Relaxed structures from a DFT study of the Σ5 (201) twin boundary in B20 CoSi

They can include metastable forms and reference structures, such as a clean host or a free molecule. Learned potentials proposed many of the starting structures, and made any amorphous part.

One form of the boundary (48 Co and 48 Si atoms), relaxed in r2SCAN:
96
Lattice="8.9455 -4.0005 0 1.7891 4.0005 0 0 0 24.1008" pbc="T T T"
Co 6.734 -1.24 0.046
Co 4.052 -1.436 0.207
Co 1.596 2.063 0.657
Co 8.899 0.192 0.818
Si 5.313 0.351 0.959
Si 3.757 2.555 1.23
Si 8.338 -1.905 1.624
Si 5.652 -2.207 1.814
Co 3.147 0.371 2.03
Co 0.485 0.176 2.204
Co 6.953 -0.339 2.548
Co 5.314 1.797 2.742
Si 1.744 1.958 2.963
Si 9.132 0.139 3.223
Si 4.746 -0.321 3.504
Si 2.109 -0.613 3.849
Co 8.496 -2.011 4.047
Co 5.871 -2.262 4.121
Co 3.44 1.249 4.615
Co 1.751 3.405 4.699
Si 6.989 -0.341 4.793
Si 5.608 1.745 5.21
Si 1.271 1.293 5.408
Co 5.006 -0.44 5.817
Si 8.948 0.466 5.893
Co 2.408 -0.611 6.206
Co 7.428 -1.388 6.708
Si 3.829 1.021 7.022
Co 9.033 -3.438 7.097
Si 5.251 -1.809 7.506
Si 9.595 -1.343 7.704
Si 3.124 3.019 8.121
Co 5.786 0.426 8.215
Co 8.518 0.604 8.299
Co 2.022 1.133 8.794
Co 3.585 -0.991 8.867
Si 7.23 -1.163 9.065
Si 8.771 -3.323 9.41
Si 4.195 1.102 9.691
Si 6.859 1.395 9.951
Co 9.359 -1.158 10.172
Co 3.099 3.044 10.366
Co 5.559 -0.479 10.71
Co 7.189 -2.594 10.885
Si 1.835 1.259 11.101
Si 3.4 -0.944 11.29
Si 7.757 -0.503 11.684
Si 10.437 -0.194 11.956
Co 4 1.24 12.096
Co 6.683 1.436 12.258
Co 9.139 -2.063 12.707
Co 1.836 -0.192 12.868
Si 5.421 -0.351 13.009
Si 6.977 -2.555 13.281
Si 2.397 1.905 13.674
Si 5.083 2.207 13.864
Co 7.587 -0.371 14.08
Co 10.249 -0.176 14.255
Co 3.781 0.339 14.599
Co 5.421 -1.797 14.793
Si 8.991 -1.958 15.014
Si 1.603 -0.139 15.274
Si 5.989 0.321 15.554
Si 8.626 0.613 15.9
Co 2.238 2.011 16.098
Co 4.864 2.262 16.171
Co 8.984 -3.405 16.749
Co 7.295 -1.249 16.666
Si 3.746 0.341 16.843
Si 5.127 -1.745 17.26
Si 9.464 -1.293 17.458
Si 1.787 -0.466 17.943
Co 5.728 0.44 17.868
Co 8.326 0.611 18.257
Co 3.307 1.388 18.758
Si 6.906 -1.021 19.072
Co 1.702 3.438 19.147
Si 5.484 1.809 19.557
Si 1.14 1.343 19.755
Si 7.61 -3.019 20.172
Co 2.216 -0.604 20.349
Co 4.949 -0.426 20.266
Co 8.713 -1.133 20.844
Co 7.15 0.991 20.918
Si 3.505 1.163 21.116
Si 1.964 3.323 21.461
Si 6.539 -1.102 21.741
Si 3.875 -1.395 22.002
Co 1.375 1.158 22.223
Co 7.636 -3.044 22.416
Co 5.175 0.479 22.761
Co 3.546 2.594 22.935
Si 8.9 -1.259 23.151
Si 7.335 0.944 23.341
Si 2.977 0.503 23.734
Si 0.298 0.194 24.006

One form of the boundary (58 Co and 58 Si atoms), relaxed in r2SCAN:
116
Lattice="8.9455 -4.0005 0 1.7891 4.0005 0 0 0 29.0502" pbc="T T T"
Si 1.213 1.316 0.01
Si 7.472 -2.984 0.256
Co 4.966 -0.412 0.413
Co 2.284 -0.613 0.586
Co 8.78 -1.116 1.005
Co 7.137 1.02 1.143
Si 3.55 1.175 1.339
Si 1.991 3.37 1.61
Si 6.576 -1.081 1.932
Si 3.884 -1.379 2.183
Co 1.39 1.182 2.417
Co 7.666 -3.012 2.557
Co 5.196 0.494 2.92
Co 3.547 2.617 3.137
Si 8.936 -1.24 3.323
Si 7.368 0.968 3.537
Si 2.989 0.523 3.922
Si 0.319 0.205 4.227
Co 6.773 -1.209 4.285
Co 4.083 -1.394 4.468
Co 1.608 2.059 5.008
Co 8.941 0.211 5.057
Si 5.354 0.367 5.193
Si 3.79 2.565 5.52
Si 8.365 -1.9 5.894
Si 5.765 -2.179 6.115
Co 3.222 0.387 6.314
Co 0.542 0.125 6.6
Co 6.996 -0.279 6.74
Co 5.429 1.783 6.919
Si 1.821 1.85 7.386
Si 4.958 -0.456 7.73
Co 7.306 -2.684 7.822
Si 2.324 -0.732 8.012
Si 7.953 -0.526 8.671
Si 10.483 -0.204 8.82
Co 3.898 1.209 9.014
Co 6.676 1.418 9.154
Co 9.205 -2.095 9.615
Si 5.369 -0.346 10.048
Co 1.759 -0.213 9.995
Si 6.972 -2.543 10.173
Si 2.365 1.889 10.611
Si 5.051 2.198 10.773
Co 7.558 -0.383 10.995
Co 10.225 -0.162 11.191
Co 3.751 0.321 11.595
Co 5.397 -1.843 11.752
Si 8.972 -1.967 11.938
Si 1.587 -0.172 12.27
Si 5.949 0.278 12.545
Si 8.632 0.584 12.794
Co 2.18 2.018 13.019
Co 4.872 2.208 13.141
Co 7.326 -1.282 13.55
Co 8.958 -3.406 13.737
Si 3.609 0.431 13.903
Si 5.166 -1.772 14.14
Si 9.522 -1.316 14.535
Si 3.262 2.984 14.781
Co 5.768 0.412 14.938
Co 8.451 0.613 15.112
Co 1.955 1.116 15.53
Co 3.598 -1.02 15.668
Si 7.185 -1.175 15.864
Si 8.743 -3.37 16.135
Si 4.158 1.081 16.458
Si 6.851 1.379 16.708
Co 9.345 -1.182 16.942
Co 3.068 3.012 17.082
Co 5.539 -0.494 17.445
Co 7.188 -2.617 17.662
Si 1.799 1.24 17.848
Si 3.366 -0.968 18.062
Si 7.745 -0.523 18.447
Si 10.415 -0.205 18.752
Co 3.961 1.209 18.81
Co 6.651 1.394 18.994
Co 9.127 -2.059 19.533
Co 1.793 -0.211 19.582
Si 5.38 -0.367 19.718
Si 6.945 -2.565 20.045
Si 2.37 1.9 20.419
Si 4.969 2.179 20.64
Co 7.512 -0.387 20.839
Co 10.192 -0.125 21.125
Co 3.738 0.279 21.265
Co 5.306 -1.783 21.444
Si 8.913 -1.85 21.911
Si 5.777 0.456 22.255
Co 3.428 2.684 22.348
Si 8.411 0.732 22.537
Si 2.782 0.526 23.196
Si 0.251 0.204 23.345
Co 6.836 -1.209 23.539
Co 4.058 -1.418 23.68
Co 1.529 2.095 24.14
Co 8.976 0.213 24.521
Si 5.366 0.346 24.573
Si 3.763 2.543 24.698
Si 8.37 -1.889 25.136
Si 5.683 -2.198 25.298
Co 3.177 0.383 25.52
Co 0.51 0.162 25.716
Co 6.984 -0.321 26.12
Co 5.338 1.843 26.277
Si 1.763 1.967 26.463
Si 9.148 0.172 26.796
Si 4.785 -0.278 27.07
Si 2.102 -0.584 27.319
Co 8.555 -2.018 27.544
Co 5.863 -2.208 27.666
Co 3.408 1.282 28.075
Co 1.777 3.406 28.262
Si 7.126 -0.431 28.428
Si 5.568 1.772 28.666

One form of the boundary (98 Co and 98 Si atoms), relaxed in r2SCAN:
196
Lattice="8.9455 -4.0005 0 3.5782 8.0011 0 0 0 24.7555" pbc="T T T"
Co 1.593 2.107 0.206
Co 3.39 6.116 0.189
Co 8.887 0.222 0.356
Co 10.686 4.266 0.368
Si 5.303 0.389 0.54
Si 7.095 4.4 0.539
Si 3.752 2.596 0.762
Si 5.539 6.609 0.791
Si 10.129 2.147 1.066
Si 8.333 -1.856 1.181
Si 5.64 -2.146 1.428
Si 7.439 1.835 1.393
Co 3.143 0.425 1.611
Co 4.959 4.431 1.553
Co 2.244 4.196 1.725
Co 0.482 0.216 1.768
Co 8.726 3.72 2.148
Co 6.932 -0.303 2.167
Co 5.307 1.842 2.308
Co 7.099 5.841 2.323
Si 1.723 2.013 2.546
Si 3.505 5.991 2.54
Si 9.102 0.172 2.77
Si 10.899 4.228 2.77
Si 4.715 -0.278 3.145
Si 6.546 3.738 3.14
Si 3.834 3.463 3.238
Co 10.252 2.053 3.312
Si 2.062 -0.584 3.363
Co 8.504 -1.969 3.575
Co 7.686 1.767 3.682
Co 5.844 -2.23 3.769
Co 5.168 5.242 4.132
Co 3.423 1.405 4.231
Co 1.705 3.517 4.334
Co 3.465 7.464 4.315
Si 7.035 -0.386 4.478
Si 8.863 3.602 4.465
Si 5.699 1.691 4.604
Si 7.328 5.731 4.856
Si 1.196 1.403 5.041
Si 11.059 1.897 5.244
Co 4.938 -0.406 5.489
Co 6.871 3.545 5.484
Co 2.208 -0.535 5.591
Si 3.664 3.79 5.56
Si 10.706 4.588 5.689
Si 8.872 0.457 5.757
Co 4.091 5.924 6.307
Co 7.377 -1.333 6.545
Co 4.861 2.17 6.516
Co 9.228 2.625 6.563
Co 9.095 -3.45 6.825
Co 10.843 0.465 6.905
Si 3.55 0.471 7.074
Si 5.535 4.409 7.07
Si 5.171 -1.784 7.277
Si 7.005 2.178 7.309
Si 9.6 -1.384 7.57
Si 11.369 2.636 7.674
Si 3.244 2.882 7.924
Si 5.173 6.98 7.899
Co 5.77 0.364 8.128
Co 8.497 0.583 8.149
Co 7.608 4.403 8.066
Co 10.303 4.599 8.114
Co 1.976 1.091 8.703
Co 3.77 5.051 8.707
Si 7.22 -1.208 8.91
Co 3.638 -1.048 8.894
Si 9.014 2.806 8.923
Co 5.427 2.935 8.884
Si 8.769 -3.4 9.218
Si 10.556 0.591 9.253
Si 4.2 1.051 9.643
Si 5.995 5.057 9.6
Si 6.889 1.343 9.836
Si 8.676 5.348 9.837
Co 9.351 -1.21 10.026
Co 11.157 2.796 10.025
Co 3.099 2.975 10.241
Co 4.903 6.992 10.217
Co 5.58 -0.531 10.614
Co 7.371 3.485 10.603
Co 7.205 -2.653 10.735
Co 8.994 1.366 10.739
Si 1.822 1.201 10.978
Si 3.637 5.215 10.97
Si 3.412 -0.999 11.232
Si 5.205 3.013 11.218
Si 7.762 -0.557 11.548
Si 9.558 3.454 11.556
Si 10.442 -0.234 11.804
Si 12.233 3.753 11.823
Co 4.017 1.187 12.008
Co 5.803 5.193 12.015
Co 6.697 1.386 12.158
Co 8.489 5.381 12.165
Co 9.133 -2.115 12.567
Co 10.931 1.894 12.584
Co 1.838 -0.265 12.746
Co 3.637 3.779 12.734
Si 5.429 -0.399 12.917
Si 7.221 3.611 12.917
Si 8.772 1.405 13.14
Si 6.984 -2.609 13.169
Si 2.394 1.853 13.444
Si 4.19 5.857 13.559
Si 5.085 2.166 13.771
Si 6.884 6.147 13.805
Co 7.564 -0.43 13.931
Co 9.381 3.575 13.989
Co 10.279 -0.196 14.103
Co 12.042 3.785 14.145
Co 3.797 0.281 14.525
Co 5.591 4.304 14.544
Co 5.424 -1.84 14.701
Co 7.217 2.158 14.686
Si 9.019 -1.99 14.918
Si 10.801 1.987 14.924
Si 1.625 -0.227 15.147
Si 3.422 3.829 15.148
Si 5.977 0.263 15.518
Si 7.809 4.279 15.523
Si 8.69 0.537 15.616
Co 2.272 1.947 15.69
Si 10.462 4.584 15.741
Co 4.02 5.97 15.953
Co 4.838 2.233 16.059
Co 6.68 6.23 16.147
Co 7.355 -1.242 16.509
Co 9.101 2.595 16.609
Co 9.059 -3.463 16.693
Co 10.818 0.484 16.712
Si 3.661 0.398 16.842
Si 5.489 4.386 16.855
Si 6.824 2.309 16.982
Si 5.196 -1.73 17.234
Si 11.328 2.597 17.419
Si 1.465 2.104 17.622
Si 8.859 0.211 17.938
Co 5.652 0.456 17.862
Co 7.585 4.407 17.866
Co 10.316 4.536 17.968
Si 1.818 -0.587 18.067
Si 3.652 3.543 18.135
Co 8.433 -1.924 18.684
Co 3.296 1.375 18.941
Co 7.662 1.83 18.893
Co 5.147 5.334 18.923
Co 3.429 7.45 19.203
Co 1.68 3.535 19.283
Si 6.989 -0.409 19.448
Si 8.974 3.529 19.452
Si 5.518 1.822 19.687
Si 7.353 5.784 19.655
Si 2.924 5.384 19.948
Si 1.155 1.365 20.051
Si 7.35 -2.98 20.277
Si 9.28 1.118 20.302
Co 4.916 -0.403 20.444
Co 2.221 -0.598 20.492
Co 4.027 3.417 20.527
Co 6.753 3.637 20.505
Co 8.753 -1.05 21.085
Co 10.548 2.909 21.08
Co 7.097 1.065 21.261
Si 3.51 1.195 21.301
Co 8.886 5.049 21.272
Si 5.303 5.209 21.288
Si 1.967 3.41 21.631
Si 3.755 7.401 21.595
Si 6.529 -1.056 21.978
Si 8.324 2.949 22.021
Si 3.848 -1.348 22.214
Si 5.634 2.657 22.214
Co 1.367 1.205 22.403
Co 3.172 5.211 22.404
Co 7.621 -2.991 22.595
Co 9.425 1.026 22.619
Co 5.153 0.515 22.98
Co 6.944 4.531 22.991
Co 3.529 2.635 23.117
Co 5.319 6.654 23.113
Si 8.887 -1.214 23.347
Si 10.702 2.8 23.356
Si 7.319 0.988 23.595
Si 9.111 5 23.61
Si 2.965 0.547 23.933
Si 4.762 4.557 23.925
Si 0.291 0.247 24.201
Si 2.082 4.235 24.182
Co 6.72 -1.192 24.393
Co 8.507 2.814 24.386
Co 4.034 -1.38 24.543
Co 5.827 2.615 24.536

One form of the boundary (48 Co and 48 Si atoms), relaxed in r2SCAN:
96
Lattice="8.9455 -4.0005 0 1.7891 4.0005 0 0 0 24.3213" pbc="T T T"
Co 8.164 -2.427 0.246
Co 6.542 -0.313 0.346
Si 2.953 -0.165 0.52
Si 1.366 2.068 0.853
Si 5.98 -2.413 1.149
Si 5.09 1.285 1.335
Co 0.781 -0.128 1.602
Co 8.829 -0.333 1.823
Co 4.604 -0.849 2.084
Co 2.962 1.281 2.264
Si 8.293 -2.549 2.585
Si 6.767 -0.362 2.829
Si 2.382 -0.842 3.083
Co 6.078 -2.494 3.54
Si 1.467 3.003 3.547
Co 5.238 1.274 3.593
Co 1.168 0.779 3.983
Si 4.699 -0.865 4.322
Co 8.246 -1.302 4.49
Si 3.301 1.115 4.69
Si 8.526 0.796 5.505
Co 2.89 -1.278 5.705
Si 9.145 -2.925 5.872
Co 5.565 -1.39 6.212
Co 9.699 -0.753 6.602
Si 5.897 0.905 6.648
Co 2.332 1.133 6.654
Si 7.582 -1.214 7.112
Si 2.992 3.199 7.366
Si 3.85 -0.481 7.61
Co 8.176 0.938 7.931
Co 9.07 -2.866 8.111
Co 4.345 1.642 8.372
Co 5.983 -0.496 8.592
Si 9.593 -0.65 8.859
Si 2.207 1.152 9.046
Si 6.526 1.604 9.342
Si 7.458 -2.091 9.675
Co 2.805 3.334 9.849
Co 3.673 -0.467 9.949
Co 7.923 0.038 10.397
Co 9.591 -2.107 10.614
Si 4.202 1.745 10.718
Si 5.755 -0.442 10.964
Si 10.146 -0.006 11.391
Si 2.078 0.295 11.638
Co 6.348 1.743 11.742
Co 7.27 -2.07 11.959
Co 2.571 2.427 12.407
Co 4.193 0.313 12.507
Si 7.782 0.165 12.681
Si 9.368 -2.068 13.013
Si 4.754 2.413 13.31
Si 5.644 -1.285 13.496
Co 9.954 0.128 13.763
Co 1.906 0.333 13.984
Co 6.13 0.849 14.245
Co 7.773 -1.281 14.424
Si 2.442 2.549 14.745
Si 3.968 0.362 14.99
Si 8.353 0.842 15.243
Si 9.267 -3.003 15.707
Co 4.657 2.494 15.701
Co 5.496 -1.274 15.754
Co 9.567 -0.779 16.144
Si 6.036 0.865 16.483
Co 2.488 1.302 16.651
Si 7.433 -1.115 16.85
Si 2.209 -0.796 17.666
Co 7.845 1.278 17.866
Si 1.59 2.925 18.033
Co 5.169 1.39 18.372
Co 8.402 -1.133 18.815
Si 4.838 -0.905 18.809
Co 1.035 0.753 18.763
Si 3.152 1.214 19.273
Si 7.743 -3.199 19.526
Si 6.885 0.481 19.771
Co 2.559 -0.938 20.092
Co 1.665 2.866 20.272
Co 6.39 -1.642 20.533
Co 4.751 0.496 20.753
Si 1.142 0.65 21.02
Si 8.527 -1.152 21.206
Si 4.209 -1.604 21.503
Si 3.276 2.091 21.836
Co 7.929 -3.334 22.01
Co 7.062 0.467 22.109
Co 2.811 -0.038 22.558
Co 1.144 2.107 22.774
Si 6.533 -1.745 22.878
Si 4.98 0.442 23.125
Si 0.588 0.006 23.552
Si 8.657 -0.295 23.798
Co 4.386 -1.743 23.903
Co 3.465 2.07 24.119

The cleaved cell (48 Co and 48 Si atoms, net moment 2 μB), relaxed in r2SCAN with forces of up to 0.12 eV/Å left:
96
Lattice="8.9455 -4.0005 0 1.7891 4.0005 0 0 0 37.1008" pbc="T T F"
Si 8.606 0.556 6.678
Co 4.844 2.316 7.026
Co 7.369 -1.289 7.419
Co 8.907 -3.383 7.617
Si 3.647 0.496 7.586
Si 5.206 -1.729 7.799
Si 9.616 -1.302 8.116
Si 3.162 2.996 8.373
Co 5.825 0.483 8.738
Co 8.457 0.604 8.982
Co 1.958 1.13 9.307
Co 3.608 -0.974 9.44
Si 7.191 -1.163 9.643
Si 8.765 -3.355 9.893
Si 4.174 1.106 10.184
Si 6.868 1.413 10.502
Co 9.393 -1.166 10.722
Co 3.101 3.012 10.798
Co 5.532 -0.461 11.241
Co 7.216 -2.592 11.447
Si 1.839 1.236 11.591
Si 3.385 -0.941 11.835
Si 7.761 -0.496 12.224
Si 10.445 -0.195 12.481
Co 3.985 1.249 12.625
Co 6.673 1.43 12.8
Co 9.131 -2.068 13.238
Co 1.827 -0.194 13.378
Si 5.407 -0.349 13.545
Si 6.967 -2.553 13.825
Si 2.389 1.905 14.172
Si 5.067 2.205 14.397
Co 7.574 -0.371 14.625
Co 10.251 -0.19 14.799
Co 3.758 0.347 15.132
Co 5.403 -1.796 15.329
Si 8.971 -1.951 15.54
Si 1.6 -0.136 15.797
Si 5.975 0.315 16.097
Si 8.601 0.605 16.444
Co 2.228 2.043 16.626
Co 4.841 2.25 16.7
Co 7.294 -1.268 17.222
Co 8.961 -3.399 17.262
Si 3.733 0.33 17.382
Si 5.111 -1.74 17.783
Si 9.464 -1.294 18.022
Co 5.719 0.439 18.405
Si 1.773 -0.448 18.473
Co 8.328 0.619 18.814
Co 3.317 1.408 19.295
Si 6.892 -0.992 19.638
Co 1.711 3.476 19.701
Si 5.499 1.838 20.088
Si 1.143 1.38 20.324
Si 7.624 -2.973 20.725
Co 4.94 -0.384 20.843
Co 2.242 -0.564 20.889
Co 8.722 -1.079 21.404
Co 7.136 1.012 21.481
Si 3.508 1.217 21.668
Si 1.975 3.368 22.011
Si 6.549 -1.071 22.307
Si 3.871 -1.355 22.569
Co 1.38 1.203 22.775
Co 7.634 -3.003 22.974
Co 5.195 0.519 23.309
Co 3.549 2.637 23.494
Si 8.91 -1.217 23.709
Si 7.345 0.979 23.924
Si 2.985 0.543 24.283
Si 0.302 0.238 24.562
Co 6.747 -1.202 24.713
Co 4.057 -1.393 24.874
Co 1.617 2.102 25.311
Co 8.903 0.223 25.478
Si 5.326 0.381 25.613
Si 3.765 2.607 25.912
Si 8.344 -1.864 26.287
Si 5.676 -2.173 26.479
Co 3.169 0.409 26.698
Co 0.485 0.239 26.853
Co 6.975 -0.292 27.226
Co 5.343 1.804 27.39
Si 1.757 2.007 27.597
Si 9.132 0.187 27.98
Si 4.771 -0.279 28.182
Si 2.204 -0.55 28.646
Co 5.822 -2.226 28.745
Co 8.509 -1.98 28.668
Co 3.426 1.321 29.179
Co 1.855 3.417 29.326
Si 7.076 -0.425 29.548
Si 5.615 1.67 29.923
Si 1.258 1.283 30.006
Co 4.955 -0.446 30.423

The cleaved cell (48 Co and 48 Si atoms, net moment 9 μB), relaxed in r2SCAN:
96
Lattice="8.9455 -4.0005 0 1.7891 4.0005 0 0 0 37.1008" pbc="T T F"
Si 5.203 -1.772 6.546
Si 3.176 2.941 7.013
Co 5.773 0.368 7.169
Co 8.354 0.641 7.445
Co 1.939 1.07 7.797
Si 7.234 -1.24 7.903
Co 3.54 -1.02 7.895
Si 8.706 -3.366 8.13
Si 4.126 1.066 8.563
Si 6.781 1.371 8.936
Co 9.343 -1.168 9.106
Co 3.066 2.981 9.313
Co 5.513 -0.514 9.688
Co 7.171 -2.619 9.841
Si 1.777 1.218 10.015
Si 3.358 -0.968 10.247
Si 7.716 -0.527 10.6
Si 10.408 -0.213 10.864
Co 3.96 1.218 11.051
Co 6.646 1.4 11.222
Co 9.072 -2.087 11.625
Co 1.799 -0.216 11.805
Si 5.375 -0.381 11.964
Si 6.928 -2.58 12.239
Si 2.357 1.882 12.582
Si 5.035 2.18 12.816
Co 7.535 -0.393 13.032
Co 10.211 -0.217 13.188
Co 3.723 0.321 13.552
Co 5.368 -1.82 13.752
Si 8.934 -1.975 13.943
Si 1.558 -0.164 14.203
Si 5.943 0.295 14.511
Si 8.57 0.58 14.851
Co 2.193 2.006 15.043
Co 4.797 2.228 15.129
Co 7.255 -1.286 15.623
Co 8.93 -3.424 15.664
Si 3.711 0.299 15.796
Si 5.084 -1.767 16.201
Si 9.423 -1.318 16.429
Co 5.689 0.417 16.821
Si 1.737 -0.443 16.873
Co 8.297 0.593 17.228
Co 3.295 1.392 17.698
Si 6.863 -1.018 18.043
Co 1.684 3.459 18.101
Si 5.479 1.821 18.499
Si 1.12 1.366 18.73
Si 7.602 -2.99 19.131
Co 2.227 -0.571 19.289
Co 4.923 -0.398 19.261
Co 8.7 -1.095 19.813
Co 7.113 0.994 19.897
Si 3.491 1.204 20.069
Si 1.955 3.356 20.411
Si 6.531 -1.085 20.724
Si 3.855 -1.369 20.981
Co 1.36 1.189 21.181
Co 7.611 -3.015 21.378
Co 5.18 0.505 21.724
Co 3.535 2.622 21.888
Si 8.884 -1.227 22.114
Si 7.324 0.967 22.345
Si 2.969 0.526 22.689
Si 0.281 0.221 22.961
Co 6.719 -1.215 23.137
Co 4.047 -1.412 23.287
Co 1.588 2.09 23.699
Co 8.882 0.224 23.886
Si 5.318 0.365 24.049
Si 3.755 2.565 24.286
Si 8.317 -1.869 24.67
Si 5.659 -2.176 24.938
Co 3.157 0.378 25.077
Co 0.462 0.202 25.261
Co 6.958 -0.302 25.71
Co 5.314 1.794 25.823
Si 1.742 1.971 25.975
Si 9.098 0.195 26.298
Si 4.767 -0.296 26.62
Si 2.111 -0.623 26.87
Co 8.513 -1.997 27.038
Co 5.817 -2.2 27.258
Co 3.375 1.255 27.599
Co 1.767 3.4 27.733
Si 7.095 -0.358 28.145
Si 1.218 1.275 28.425
Si 5.575 1.631 28.415
Si 7.363 -2.87 28.937
Co 4.915 -0.484 28.924
Co 2.17 -0.767 29.238
Co 8.852 -1.056 29.462
Si 3.601 0.929 29.94
Co 9.221 -3.309 30.353
Si 1.921 2.495 30.555

One form of the boundary (48 Co and 48 Si atoms, net moment 8.1 μB), relaxed in r2SCAN:
96
Lattice="8.9455 -4.0005 0 1.7891 4.0005 0 0 0 24.156" pbc="T T T"
Co 6.745 -1.222 0.048
Co 4.062 -1.413 0.207
Co 1.607 2.085 0.658
Co 8.906 0.212 0.818
Si 5.323 0.371 0.963
Si 3.77 2.576 1.233
Si 8.344 -1.887 1.605
Si 5.663 -2.184 1.82
Co 3.164 0.392 2.032
Co 0.489 0.207 2.215
Co 6.972 -0.326 2.552
Co 5.329 1.82 2.745
Si 1.766 1.971 2.96
Si 9.135 0.156 3.221
Si 4.759 -0.294 3.515
Si 2.133 -0.585 3.858
Co 8.509 -2.021 4.046
Co 5.892 -2.231 4.121
Co 3.441 1.286 4.636
Co 1.774 3.417 4.683
Si 7.001 -0.31 4.802
Si 5.622 1.76 5.203
Si 1.271 1.313 5.44
Co 5.016 -0.42 5.824
Si 8.963 0.462 5.891
Co 2.406 -0.599 6.231
Co 7.418 -1.393 6.712
Co 9.024 -3.458 7.12
Si 3.842 1.013 7.053
Si 5.236 -1.823 7.503
Si 9.592 -1.363 7.741
Si 3.109 2.99 8.142
Co 5.792 0.4 8.261
Co 8.492 0.579 8.308
Co 2.012 1.096 8.823
Co 3.601 -0.994 8.898
Si 7.225 -1.2 9.085
Si 8.759 -3.351 9.429
Si 4.185 1.089 9.723
Si 6.865 1.37 9.984
Co 9.353 -1.185 10.199
Co 3.101 3.022 10.392
Co 5.539 -0.502 10.728
Co 7.184 -2.62 10.912
Si 1.825 1.236 11.124
Si 3.391 -0.961 11.338
Si 7.75 -0.527 11.71
Si 10.428 -0.214 11.981
Co 3.99 1.222 12.126
Co 6.673 1.413 12.285
Co 9.128 -2.085 12.736
Co 1.829 -0.212 12.896
Si 5.412 -0.371 13.041
Si 6.964 -2.576 13.311
Si 2.39 1.887 13.683
Si 5.071 2.184 13.898
Co 7.571 -0.392 14.11
Co 10.246 -0.207 14.293
Co 3.763 0.326 14.63
Co 5.406 -1.82 14.823
Si 8.969 -1.971 15.038
Si 1.6 -0.156 15.299
Si 5.975 0.294 15.593
Si 8.601 0.585 15.936
Co 2.226 2.021 16.124
Co 4.842 2.231 16.199
Co 7.294 -1.286 16.714
Co 8.96 -3.417 16.761
Si 3.734 0.31 16.88
Si 5.113 -1.76 17.281
Si 9.464 -1.313 17.518
Co 5.719 0.42 17.902
Si 1.771 -0.462 17.969
Co 8.329 0.599 18.309
Co 3.317 1.393 18.79
Si 6.892 -1.013 19.131
Co 1.71 3.458 19.198
Si 5.499 1.823 19.581
Si 1.143 1.363 19.819
Si 7.625 -2.99 20.22
Co 4.943 -0.4 20.339
Co 2.243 -0.579 20.386
Co 8.722 -1.096 20.901
Co 7.134 0.994 20.976
Si 3.509 1.2 21.163
Si 1.975 3.351 21.507
Si 6.55 -1.089 21.801
Si 3.87 -1.37 22.062
Co 1.382 1.185 22.277
Co 7.633 -3.022 22.47
Co 5.196 0.502 22.806
Co 3.551 2.62 22.99
Si 8.909 -1.236 23.202
Si 7.343 0.961 23.416
Si 2.984 0.527 23.788
Si 0.306 0.214 24.059

One form of the boundary (58 Co and 58 Si atoms, net moment 3.7 μB), relaxed in r2SCAN:
116
Lattice="8.9455 -4.0005 0 1.7891 4.0005 0 0 0 29.0677" pbc="T T T"
Si 1.214 1.323 0.011
Si 7.472 -2.975 0.26
Co 4.968 -0.401 0.413
Co 2.288 -0.606 0.585
Co 8.781 -1.108 1.013
Co 7.137 1.03 1.146
Si 3.552 1.183 1.337
Si 1.995 3.376 1.609
Si 6.577 -1.072 1.933
Si 3.886 -1.371 2.184
Co 1.392 1.188 2.414
Co 7.663 -3 2.569
Co 5.2 0.498 2.925
Co 3.551 2.623 3.135
Si 8.94 -1.233 3.327
Si 7.365 0.979 3.541
Si 2.992 0.53 3.919
Si 0.325 0.213 4.222
Co 6.779 -1.207 4.299
Co 4.085 -1.382 4.475
Co 1.609 2.07 5.001
Co 8.943 0.225 5.06
Si 5.357 0.377 5.198
Si 3.79 2.573 5.517
Si 8.372 -1.89 5.901
Si 5.769 -2.161 6.137
Co 3.224 0.396 6.315
Co 0.541 0.128 6.589
Co 6.997 -0.261 6.754
Co 5.426 1.797 6.927
Si 1.811 1.856 7.372
Si 4.953 -0.433 7.733
Co 7.333 -2.69 7.83
Si 2.314 -0.719 8.015
Si 7.982 -0.54 8.672
Si 10.507 -0.211 8.825
Co 3.896 1.21 9.023
Co 6.678 1.375 9.125
Co 9.219 -2.102 9.63
Co 1.766 -0.22 10.009
Si 5.363 -0.359 10.051
Si 6.983 -2.55 10.176
Si 2.368 1.884 10.632
Si 5.042 2.187 10.792
Co 7.561 -0.385 10.994
Co 10.227 -0.166 11.202
Co 3.753 0.313 11.607
Co 5.391 -1.856 11.743
Si 8.973 -1.972 11.95
Si 1.588 -0.178 12.285
Si 5.95 0.267 12.55
Si 8.631 0.576 12.801
Co 2.18 2.011 13.033
Co 4.872 2.196 13.155
Co 7.324 -1.29 13.554
Co 8.957 -3.413 13.749
Si 3.607 0.421 13.916
Si 5.165 -1.782 14.148
Si 9.521 -1.323 14.545
Si 3.263 2.975 14.794
Co 5.767 0.401 14.947
Co 8.447 0.606 15.119
Co 1.953 1.108 15.547
Co 3.598 -1.03 15.68
Si 7.182 -1.183 15.871
Si 8.74 -3.376 16.143
Si 4.158 1.072 16.466
Si 6.848 1.371 16.717
Co 9.342 -1.188 16.948
Co 3.071 3 17.103
Co 5.534 -0.498 17.459
Co 7.184 -2.623 17.669
Si 1.794 1.233 17.861
Si 3.369 -0.979 18.075
Si 7.743 -0.53 18.453
Si 10.409 -0.213 18.756
Co 3.955 1.207 18.833
Co 6.65 1.382 19.009
Co 9.126 -2.07 19.534
Co 1.792 -0.225 19.594
Si 5.378 -0.377 19.732
Si 6.944 -2.573 20.051
Si 2.362 1.89 20.435
Si 4.965 2.161 20.671
Co 7.511 -0.396 20.849
Co 10.194 -0.128 21.123
Co 3.738 0.261 21.288
Co 5.308 -1.797 21.461
Si 8.924 -1.856 21.906
Si 5.782 0.433 22.266
Co 3.402 2.69 22.364
Si 8.42 0.719 22.549
Si 2.752 0.54 23.206
Si 0.227 0.211 23.359
Co 6.839 -1.21 23.557
Co 4.057 -1.375 23.659
Co 1.516 2.102 24.164
Co 8.969 0.22 24.543
Si 5.372 0.359 24.585
Si 3.751 2.55 24.71
Si 8.366 -1.884 25.166
Si 5.693 -2.187 25.326
Co 3.174 0.385 25.527
Co 0.507 0.166 25.736
Co 6.981 -0.313 26.141
Co 5.344 1.856 26.277
Si 1.761 1.972 26.484
Si 9.147 0.178 26.818
Si 4.785 -0.267 27.084
Si 2.103 -0.576 27.335
Co 8.554 -2.011 27.567
Co 5.863 -2.196 27.688
Co 3.411 1.29 28.088
Co 1.777 3.413 28.283
Si 7.127 -0.421 28.45
Si 5.569 1.782 28.682
